Relaxed structures: TiPtHg

Shear strain was applied to TiPtHg between [100] and [001]. The strain is the decrease of the right angle between them, in hundredths of a radian. Indices refer to the conventional cell of the ordered crystal (P4/nmm). Only the atoms relaxed in the strained cells.

TiPtHg (P4/nmm), relaxed in rMS-RPBEl (VASP):
{"group": "P4/nmm", "origin": 2, "cell": {"a": 3.365, "c": 9.328}, "sites": [["Hg", "2c", 0.25, 0.25, 0.4008], ["Pt", "2c", 0.25, 0.25, 0.0839], ["Ti", "2c", 0.25, 0.25, 0.7925]]}

TiPtHg (P4/nmm), relaxed in HISS (our DFT code):
{"group": "P4/nmm", "origin": 2, "cell": {"a": 3.318, "c": 9.61}, "sites": [["Hg", "2c", 0.25, 0.25, 0.3967], ["Pt", "2c", 0.25, 0.25, 0.085], ["Ti", "2c", 0.25, 0.25, 0.7991]]}

TiPtHg (P4/nmm), relaxed in LDA (SIESTA):
{"group": "P4/nmm", "origin": 2, "cell": {"a": 3.343, "c": 8.862}, "sites": [["Hg", "2c", 0.25, 0.25, 0.4091], ["Pt", "2c", 0.25, 0.25, 0.0876], ["Ti", "2c", 0.25, 0.25, 0.786]]}

TiPtHg (P4/nmm), +1.2% shear strain between [100] and [001], relaxed in r2SCAN (our DFT code):
{"group": "P2_1/m", "cell": {"a": 3.356, "b": 3.356, "c": 9.474, "beta": 90.69}, "sites": [["Hg", "2e", 0.2524, 0.75, 0.3995], ["Pt", "2e", 0.2521, 0.75, 0.0858], ["Ti", "2e", 0.2454, 0.75, 0.7957]]}

TiPtHg (P4/nmm), +1.2% shear strain between [100] and [001], relaxed in PBEsol (our DFT code):
{"group": "P2_1/m", "cell": {"a": 3.346, "b": 3.346, "c": 9.249, "beta": 90.69}, "sites": [["Hg", "2e", 0.2517, 0.75, 0.4014], ["Pt", "2e", 0.2517, 0.75, 0.0853], ["Ti", "2e", 0.2468, 0.75, 0.7922]]}

TiPtHg (P4/nmm), +1.2% shear strain between [100] and [001], relaxed in r2SCAN+SOC (our DFT code):
{"group": "P2_1/m", "cell": {"a": 3.373, "b": 3.373, "c": 9.274, "beta": 90.69}, "sites": [["Hg", "2e", 0.2524, 0.75, 0.4017], ["Pt", "2e", 0.252, 0.75, 0.086], ["Ti", "2e", 0.2456, 0.75, 0.7934]]}

TiPtHg (P4/nmm), +1.2% shear strain between [100] and [001], relaxed in rMS-RPBEl (VASP):
{"group": "P2_1/m", "cell": {"a": 3.366, "b": 3.366, "c": 9.324, "beta": 90.69}, "sites": [["Hg", "2e", 0.2543, 0.75, 0.4006], ["Pt", "2e", 0.253, 0.75, 0.0838], ["Ti", "2e", 0.2417, 0.75, 0.7933]]}

TiPtHg (P4/nmm), +1.2% shear strain between [100] and [001], relaxed in HSE06 (our DFT code):
{"group": "P2_1/m", "cell": {"a": 3.327, "b": 3.327, "c": 9.649, "beta": 90.69}, "sites": [["Hg", "2e", 0.2533, 0.75, 0.3961], ["Pt", "2e", 0.2521, 0.75, 0.0848], ["Ti", "2e", 0.2452, 0.75, 0.7989]]}

TiPtHg (P4/nmm), +1.2% shear strain between [100] and [001], relaxed in LDA (SIESTA):
{"group": "P2_1/m", "cell": {"a": 3.344, "b": 3.344, "c": 8.862, "beta": 90.69}, "sites": [["Hg", "2e", 0.2502, 0.75, 0.4093], ["Pt", "2e", 0.2512, 0.75, 0.0876], ["Ti", "2e", 0.2486, 0.75, 0.7861]]}

TiPtHg (P4/nmm), +2.4% shear strain between [100] and [001], relaxed in r2SCAN (our DFT code):
{"group": "P2_1/m", "cell": {"a": 3.356, "b": 3.356, "c": 9.474, "beta": 91.38}, "sites": [["Hg", "2e", 0.2549, 0.75, 0.3994], ["Pt", "2e", 0.2541, 0.75, 0.0858], ["Ti", "2e", 0.2406, 0.75, 0.7958]]}

TiPtHg (P4/nmm), +2.4% shear strain between [100] and [001], relaxed in PBEsol (our DFT code):
{"group": "P2_1/m", "cell": {"a": 3.346, "b": 3.346, "c": 9.25, "beta": 91.38}, "sites": [["Hg", "2e", 0.2534, 0.75, 0.4013], ["Pt", "2e", 0.2533, 0.75, 0.0853], ["Ti", "2e", 0.2434, 0.75, 0.7922]]}

TiPtHg (P4/nmm), +2.4% shear strain between [100] and [001], relaxed in r2SCAN+SOC (our DFT code):
{"group": "P2_1/m", "cell": {"a": 3.373, "b": 3.373, "c": 9.274, "beta": 91.38}, "sites": [["Hg", "2e", 0.2549, 0.75, 0.4016], ["Pt", "2e", 0.254, 0.75, 0.086], ["Ti", "2e", 0.2414, 0.75, 0.7935]]}

TiPtHg (P4/nmm), +2.4% shear strain between [100] and [001], relaxed in rMS-RPBEl (VASP):
{"group": "P2_1/m", "cell": {"a": 3.366, "b": 3.366, "c": 9.324, "beta": 91.38}, "sites": [["Hg", "2e", 0.2562, 0.75, 0.4005], ["Pt", "2e", 0.2544, 0.75, 0.0839], ["Ti", "2e", 0.239, 0.75, 0.7935]]}

TiPtHg (P4/nmm), +2.4% shear strain between [100] and [001], relaxed in HSE06 (our DFT code):
{"group": "P2_1/m", "cell": {"a": 3.327, "b": 3.327, "c": 9.649, "beta": 91.38}, "sites": [["Hg", "2e", 0.2567, 0.75, 0.396], ["Pt", "2e", 0.2542, 0.75, 0.0848], ["Ti", "2e", 0.2401, 0.75, 0.7989]]}

TiPtHg (P4/nmm), +2.4% shear strain between [100] and [001], relaxed in LDA (SIESTA):
{"group": "P2_1/m", "cell": {"a": 3.344, "b": 3.344, "c": 8.862, "beta": 91.38}, "sites": [["Hg", "2e", 0.2491, 0.75, 0.4091], ["Pt", "2e", 0.2521, 0.75, 0.0877], ["Ti", "2e", 0.2483, 0.75, 0.786]]}

TiPtHg (P4/nmm), +3.6% shear strain between [100] and [001], relaxed in r2SCAN (our DFT code) (doubtful):
{"group": "P2_1/m", "cell": {"a": 3.356, "b": 3.356, "c": 9.475, "beta": 92.06}, "sites": [["Hg", "2e", 0.2576, 0.75, 0.3993], ["Pt", "2e", 0.2562, 0.75, 0.0858], ["Ti", "2e", 0.2359, 0.75, 0.7959]]}

TiPtHg (P4/nmm), +3.6% shear strain between [100] and [001], relaxed in PBEsol (our DFT code):
{"group": "P2_1/m", "cell": {"a": 3.347, "b": 3.346, "c": 9.251, "beta": 92.06}, "sites": [["Hg", "2e", 0.2554, 0.75, 0.4012], ["Pt", "2e", 0.255, 0.75, 0.0854], ["Ti", "2e", 0.2399, 0.75, 0.7924]]}

TiPtHg (P4/nmm), +3.6% shear strain between [100] and [001], relaxed in r2SCAN+SOC (our DFT code):
{"group": "P2_1/m", "cell": {"a": 3.373, "b": 3.373, "c": 9.275, "beta": 92.06}, "sites": [["Hg", "2e", 0.2574, 0.75, 0.4015], ["Pt", "2e", 0.256, 0.75, 0.086], ["Ti", "2e", 0.2372, 0.75, 0.7936]]}

TiPtHg (P4/nmm), +3.6% shear strain between [100] and [001], relaxed in rMS-RPBEl (VASP):
{"group": "P2_1/m", "cell": {"a": 3.367, "b": 3.366, "c": 9.325, "beta": 92.06}, "sites": [["Hg", "2e", 0.258, 0.75, 0.4003], ["Pt", "2e", 0.2557, 0.75, 0.0839], ["Ti", "2e", 0.2369, 0.75, 0.7935]]}

TiPtHg (P4/nmm), +3.6% shear strain between [100] and [001], relaxed in HSE06 (our DFT code):
{"group": "P2_1/m", "cell": {"a": 3.327, "b": 3.327, "c": 9.65, "beta": 92.06}, "sites": [["Hg", "2e", 0.2604, 0.75, 0.3959], ["Pt", "2e", 0.2565, 0.75, 0.0848], ["Ti", "2e", 0.2347, 0.75, 0.7991]]}

TiPtHg (P4/nmm), +3.6% shear strain between [100] and [001], relaxed in HISS (our DFT code):
{"group": "P2_1/m", "cell": {"a": 3.32, "b": 3.319, "c": 9.609, "beta": 92.06}, "sites": [["Hg", "2e", 0.26, 0.75, 0.3965], ["Pt", "2e", 0.2565, 0.75, 0.0849], ["Ti", "2e", 0.2346, 0.75, 0.7993]]}

TiPtHg (P4/nmm), +3.6% shear strain between [100] and [001], relaxed in LDA (SIESTA):
{"group": "P2_1/m", "cell": {"a": 3.344, "b": 3.344, "c": 8.863, "beta": 92.06}, "sites": [["Hg", "2e", 0.2487, 0.75, 0.409], ["Pt", "2e", 0.2532, 0.75, 0.0877], ["Ti", "2e", 0.2471, 0.75, 0.786]]}
